Relaxed crystal structures

Ni6GaSe2 (I4mm), relaxed in r2SCAN:
{"group": "I4mm", "cell": {"a": 3.575, "c": 18.426}, "sites": [["Ni", "2a", 0, 0, 0], ["Ni", "2a", 0, 0, 0.2978], ["Ni", "4b", 0, 0.5, 0.0952], ["Ni", "4b", 0, 0.5, 0.404], ["Ga", "2a", 0, 0, 0.4993], ["Se", "2a", 0, 0, 0.1738], ["Se", "2a", 0, 0, 0.8167]]}

Ni6GeS2 (I4mm), relaxed in r2SCAN:
{"group": "I4mm", "cell": {"a": 3.517, "c": 17.839}, "sites": [["Ni", "2a", 0, 0, 0], ["Ni", "2a", 0, 0, 0.2917], ["Ni", "4b", 0, 0.5, 0.1002], ["Ni", "4b", 0, 0.5, 0.3988], ["Ge", "2a", 0, 0, 0.4981], ["S", "2a", 0, 0, 0.1731], ["S", "2a", 0, 0, 0.8186]]}

Ni6BeP2 (P-62m), relaxed in r2SCAN:
{"group": "P-62m", "cell": {"a": 5.741, "c": 3.241}, "sites": [["Ni", "3f", 0.2569, 0, 0], ["Ni", "3g", 0.6043, 0, 0.5], ["P", "2c", "1/3", "2/3", 0], ["Be", "1b", 0, 0, 0.5]]}

Ni6BAs2 (P-62m), relaxed in r2SCAN:
{"group": "P-62m", "cell": {"a": 5.974, "c": 3.156}, "sites": [["Ni", "3f", 0.2402, 0, 0], ["Ni", "3g", 0.6224, 0, 0.5], ["As", "2c", "1/3", "2/3", 0], ["B", "1b", 0, 0, 0.5]]}

Ni6Ge2P (P-62m), relaxed in r2SCAN:
{"group": "P-62m", "cell": {"a": 6.088, "c": 3.214}, "sites": [["Ni", "3f", 0.2506, 0, 0], ["Ni", "3g", 0.6148, 0, 0.5], ["Ge", "2c", "1/3", "2/3", 0], ["P", "1b", 0, 0, 0.5]]}

Ni6Ge2C (P-62m), relaxed in r2SCAN:
{"group": "P-62m", "cell": {"a": 6.199, "c": 2.849}, "sites": [["Ni", "3f", 0.2293, 0, 0], ["Ni", "3g", 0.6075, 0, 0.5], ["Ge", "2c", "1/3", "2/3", 0], ["C", "1b", 0, 0, 0.5]]}

Ni6AlP2 (P-62m), relaxed in r2SCAN:
{"group": "P-62m", "cell": {"a": 5.898, "c": 3.331}, "sites": [["Ni", "3f", 0.274, 0, 0], ["Ni", "3g", 0.5972, 0, 0.5], ["P", "2c", "1/3", "2/3", 0], ["Al", "1b", 0, 0, 0.5]]}

Ni6GaSe2 (I4mm), relaxed in PBEsol:
{"group": "I4mm", "cell": {"a": 3.561, "c": 18.246}, "sites": [["Ni", "2a", 0, 0, 0], ["Ni", "2a", 0, 0, 0.2989], ["Ni", "4b", 0, 0.5, 0.0963], ["Ni", "4b", 0, 0.5, 0.4032], ["Ga", "2a", 0, 0, 0.4992], ["Se", "2a", 0, 0, 0.1753], ["Se", "2a", 0, 0, 0.8159]]}

Fe2Ni6N (Fm-3m), relaxed in PBEsol:
{"group": "Fm-3m", "cell": {"a": 7.19}, "sites": [["Ni", "24e", 0.2581, 0, 0], ["Fe", "8c", 0.25, 0.25, 0.25], ["N", "4a", 0, 0, 0]]}

Ni6Ge2P (P-62m), relaxed in PBEsol:
{"group": "P-62m", "cell": {"a": 6.094, "c": 3.175}, "sites": [["Ni", "3f", 0.2518, 0, 0], ["Ni", "3g", 0.6153, 0, 0.5], ["Ge", "2c", "1/3", "2/3", 0], ["P", "1b", 0, 0, 0.5]]}

Ni6GaP2 (P-62m), relaxed in r2SCAN:
{"group": "P-62m", "cell": {"a": 5.933, "c": 3.308}, "sites": [["Ni", "3f", 0.2779, 0, 0], ["Ni", "3g", 0.5975, 0, 0.5], ["P", "2c", "1/3", "2/3", 0], ["Ga", "1b", 0, 0, 0.5]]}

Ni6Ge2As (P-62m), relaxed in r2SCAN:
{"group": "P-62m", "cell": {"a": 6.182, "c": 3.254}, "sites": [["Ni", "3f", 0.2644, 0, 0], ["Ni", "3g", 0.6071, 0, 0.5], ["Ge", "2c", "1/3", "2/3", 0], ["As", "1b", 0, 0, 0.5]]}

Ni6Ge2P (P-6), relaxed in r2SCAN:
{"group": "P-6", "cell": {"a": 6.007, "c": 3.34}, "sites": [["Ni", "3j", 0.273, 0.0121, 0], ["Ni", "3k", 0.61, 0.0263, 0.5], ["Ge", "1c", "1/3", "2/3", 0], ["P", "1e", "2/3", "1/3", 0], ["Ge", "1b", 0, 0, 0.5]]}

Ni6Ge2P (I4/mmm), relaxed in r2SCAN:
{"group": "I4/mmm", "cell": {"a": 3.604, "c": 17.576}, "sites": [["Ni", "8g", 0, 0.5, 0.0749], ["Ni", "4d", 0, 0.5, 0.25], ["Ge", "4e", 0, 0, 0.3358], ["P", "2a", 0, 0, 0]]}
